Relaxed surfaces of Ir2SbSn2 (P63/mmc)

Miller indices refer to the conventional cell with roughly a = 4.3 Å, c = 13.0 Å. A slab's termination, or an adsorbate's site, needn't be the most stable one. Unless it was free, the lattice is the bulk crystal's, which may come from another functional.

A (0001) slab (4 Ir, 2 Sb and 4 Sn atoms), relaxed in RPBE:
10
Lattice="4.3304 0 0 -2.1652 3.7503 0 0 0 25.8342" pbc="T T F"
Sn 0 2.5 7.214
Ir 2.165 1.25 8.184
Sb 0 0 9.584
Ir 2.165 1.25 10.951
Sn 0 2.5 12.002
Sn 2.165 1.25 13.832
Ir 0 2.5 14.883
Sb 0 0 16.25
Ir 0 2.5 17.65
Sn 2.165 1.25 18.62

A (0001) slab with H added as an adsorbate (1 H, 12 Ir, 6 Sb and 12 Sn atoms), relaxed in RPBE with the first 21 atoms held:
31
Lattice="0 7.5005 0 -6.4956 3.7503 0 0 0 25.8342" pbc="T T F"
Sn -4.33 2.5 5.964
Sn 0 2.5 5.964
Sn -2.165 6.25 5.964
Ir -2.165 1.25 6.934
Ir -4.33 5 6.934
Ir 0 5 6.934
Sb 0 0 8.334
Sb -2.165 3.75 8.334
Sb -4.33 7.501 8.334
Ir -2.165 1.25 9.701
Ir -4.33 5 9.701
Ir 0 5 9.701
Sn -4.33 2.5 10.752
Sn 0 2.5 10.752
Sn -2.165 6.25 10.752
Sn -2.165 1.25 12.582
Sn -4.33 5 12.582
Sn 0 5 12.582
Ir -4.33 2.5 13.633
Ir 0 2.5 13.633
Ir -2.165 6.25 13.633
Sb 0 0.037 14.958
Sb -2.133 3.731 14.958
Sb -4.362 7.481 14.958
Ir -2.166 6.249 16.385
Ir -4.329 9.999 16.385
Ir 0 2.5 16.573
Sn -4.252 4.953 17.365
Sn 0 5.092 17.365
Sn -2.244 8.704 17.365
H 0 2.507 18.186

A (0001) slab with S added as an adsorbate (12 Ir, 1 S, 6 Sb and 12 Sn atoms), relaxed in RPBE with the first 21 atoms held:
31
Lattice="0 7.5005 0 -6.4956 3.7503 0 0 0 25.8342" pbc="T T F"
Sn -4.33 2.5 5.964
Sn 0 2.5 5.964
Sn -2.165 6.25 5.964
Ir -2.165 1.25 6.934
Ir -4.33 5 6.934
Ir 0 5 6.934
Sb 0 0 8.334
Sb -2.165 3.75 8.334
Sb -4.33 7.501 8.334
Ir -2.165 1.25 9.701
Ir -4.33 5 9.701
Ir 0 5 9.701
Sn -4.33 2.5 10.752
Sn 0 2.5 10.752
Sn -2.165 6.25 10.752
Sn -2.165 1.25 12.582
Sn -4.33 5 12.582
Sn 0 5 12.582
Ir -4.33 2.5 13.633
Ir 0 2.5 13.633
Ir -2.165 6.25 13.633
Sb -6.46 3.73 15.028
Sb -2.172 3.728 14.991
Sb -4.315 7.517 14.991
Ir -4.182 2.414 16.387
Ir -2.172 6.202 16.382
Ir -6.457 6.281 16.382
Sn -2.01 1.16 17.375
Sn -0.091 4.981 17.511
Sn -4.359 5.089 17.511
S -4.765 2.751 18.693

A (0001) slab with S added as an adsorbate (12 Ir, 1 S, 6 Sb and 12 Sn atoms), relaxed in RPBE with the first 21 atoms held:
31
Lattice="0 7.5005 0 -6.4956 3.7503 0 0 0 25.8342" pbc="T T F"
Sn -4.33 2.5 5.964
Sn 0 2.5 5.964
Sn -2.165 6.25 5.964
Ir -2.165 1.25 6.934
Ir -4.33 5 6.934
Ir 0 5 6.934
Sb 0 0 8.334
Sb -2.165 3.75 8.334
Sb -4.33 7.501 8.334
Ir -2.165 1.25 9.701
Ir -4.33 5 9.701
Ir 0 5 9.701
Sn -4.33 2.5 10.752
Sn 0 2.5 10.752
Sn -2.165 6.25 10.752
Sn -2.165 1.25 12.582
Sn -4.33 5 12.582
Sn 0 5 12.582
Ir -4.33 2.5 13.633
Ir 0 2.5 13.633
Ir -2.165 6.25 13.633
Sb -2.171 3.753 15.044
Sb -4.325 7.504 15.044
Sb 0 7.494 15.044
Ir 0 2.5 16.292
Ir -4.33 2.5 16.419
Ir -2.165 6.25 16.419
Sn -4.282 4.972 17.528
Sn 0 5.056 17.528
Sn -2.214 8.723 17.528
S 0 2.5 18.714
